Relaxed structures from a DFT study of a free-standing 0.68 nm thick (110) film of Ir (Fm-3m); 5 atomic layers, with 9.5 N atoms/nm² adsorbed in an ordered layer on the top face

They can include metastable forms, forms that only their symmetry keeps from distorting, and reference structures, such as a clean host or a free molecule. Many lattices were held, and may come from another functional.

A film (5 Ir and 1 N atoms), relaxed in PBEsol:
6
Lattice="2.724 0 0 0 3.8524 0 0 0 20.4" pbc="T T F"
Ir 0.081 0.003 7.638
Ir 1.443 1.93 8.805
Ir 0.081 0.003 10.185
Ir 1.443 1.929 11.539
Ir 0.081 0.003 13.039
N 0.081 1.929 13.132

A film (5 Ir and 1 N atoms), relaxed in PBEsol:
6
Lattice="2.724 0 0 0 3.8524 0 0 0 20.4" pbc="T T F"
Ir 0.005 0.164 7.539
Ir 1.367 2.09 8.736
Ir 0.005 0.163 10.163
Ir 1.367 2.089 11.568
Ir 0.005 0.163 12.879
N 0.006 0.165 14.564

A film (5 Ir and 1 N atoms), relaxed in PBEsol:
6
Lattice="2.724 0 0 0 3.8524 0 0 0 20.4" pbc="T T F"
Ir 0.007 3.823 7.625
Ir 1.369 1.888 8.787
Ir 0.007 3.767 10.182
Ir 1.369 1.946 11.592
Ir 0.007 0.076 12.849
N 1.369 1.362 13.511

A film (5 Ir and 1 N atoms), relaxed in r2SCAN:
6
Lattice="2.724 0 0 0 3.8524 0 0 0 20.4" pbc="T T F"
Ir 0.007 3.822 7.597
Ir 1.369 1.886 8.779
Ir 0.007 3.754 10.166
Ir 1.369 1.947 11.604
Ir 0.007 0.081 12.87
N 1.369 1.372 13.53

A film (5 Ir and 1 N atoms), relaxed in PBEsol:
6
Lattice="2.724 0 0 0 3.8524 0 0 0 20.4" pbc="T T F"
Ir 0.004 0.056 7.614
Ir 1.366 1.982 8.729
Ir 0.004 0.056 10.236
Ir 1.366 1.982 11.517
Ir 0.004 0.056 12.887
N 1.366 0.056 14.169

A film (5 Ir and 1 N atoms), relaxed in r2SCAN:
6
Lattice="2.724 0 0 0 3.8524 0 0 0 20.4" pbc="T T F"
Ir 0.004 0.056 7.589
Ir 1.366 1.982 8.696
Ir 0.004 0.056 10.237
Ir 1.366 1.982 11.525
Ir 0.004 0.056 12.909
N 1.366 0.056 14.195

A film (5 Ir and 1 N atoms, net moment 0.7 μB), relaxed in r2SCAN:
6
Lattice="2.724 0 0 0 3.8524 0 0 0 20.4" pbc="T T F"
Ir 0.004 0.056 7.582
Ir 1.366 1.982 8.705
Ir 0.004 0.056 10.233
Ir 1.366 1.982 11.53
Ir 0.004 0.056 12.907
N 1.366 0.056 14.194
